Relaxed structures: Mg2AsN3

In Mg2AsN3, a fraction x of the Mg atoms was replaced by Ca. Every composition used one cell of 12 atoms with 4 of these sites, and the atoms and the lattice relaxed.

CaMg3As2N6 (P1), relaxed in PBEsol:
12
Lattice="5.0985 -2.9519 -0.0008 5.1038 2.961 0.0091 0.0042 0.0088 5.0604" pbc="T T T"
N 5.093 0.775 1.837
N 3.592 -1.824 2.055
N 6.613 -1.827 2.285
As 5.06 -0.955 2.534
Mg 8.559 -0.911 2.513
Mg 6.804 1.936 2.511
N 4.88 -0.691 4.355
N 6.678 1.653 4.594
N 3.739 1.983 4.606
Ca 1.693 0.981 4.916
As 5.117 0.989 5.036
Mg 8.526 0.98 5.066

CaMgAsN3 (P21), relaxed in PBEsol:
{"group": "P2_1", "cell": {"a": 6.005, "b": 5.089, "c": 6.036, "beta": 119.61}, "sites": [["As", "2a", 0.3432, 0.4982, 0.3341], ["Ca", "2a", 0.0023, 0.4693, 0.6832], ["Mg", "2a", 0.3389, 0.9959, 0.0066], ["N", "2a", 0.0345, 0.454, 0.3038], ["N", "2a", 0.3753, 0.3996, 0.0717], ["N", "2a", 0.4069, 0.8575, 0.3636]]}

Ca3MgAs2N6 (P1), relaxed in PBEsol:
12
Lattice="5.3733 -3.1107 0.0047 5.3868 3.134 0.0096 0.0072 0.0043 5.0571" pbc="T T T"
N 5.615 0.716 1.82
N 3.769 -1.737 2.235
N 6.81 -2.03 2.26
Ca 3.665 2.065 2.351
As 5.376 -0.984 2.534
Mg 7.123 2.092 2.491
N 5.386 -0.646 4.346
N 6.874 1.898 4.575
N 3.884 1.895 4.847
Ca 7.099 -2.102 4.906
Ca 3.593 -2.018 4.895
As 5.426 1.027 5.047

Ca2AsN3 (Cmc21), relaxed in r2SCAN:
{"group": "Cmc2_1", "cell": {"a": 11.108, "b": 6.412, "c": 5.074}, "sites": [["As", "4a", 0, 0.3411, 0.0001], ["Ca", "8b", 0.1606, 0.1712, 0.4619], ["N", "4a", 0, 0.3983, 0.3573], ["N", "8b", 0.1368, 0.201, 0.9466]]}

Ca2AsN3 (Cmc21), relaxed in PBEsol:
{"group": "Cmc2_1", "cell": {"a": 11.066, "b": 6.402, "c": 5.046}, "sites": [["As", "4a", 0, 0.3403, 0.0005], ["Ca", "8b", 0.1609, 0.1705, 0.5384], ["N", "4a", 0, 0.3962, 0.6397], ["N", "8b", 0.1378, 0.1995, 0.0542]]}
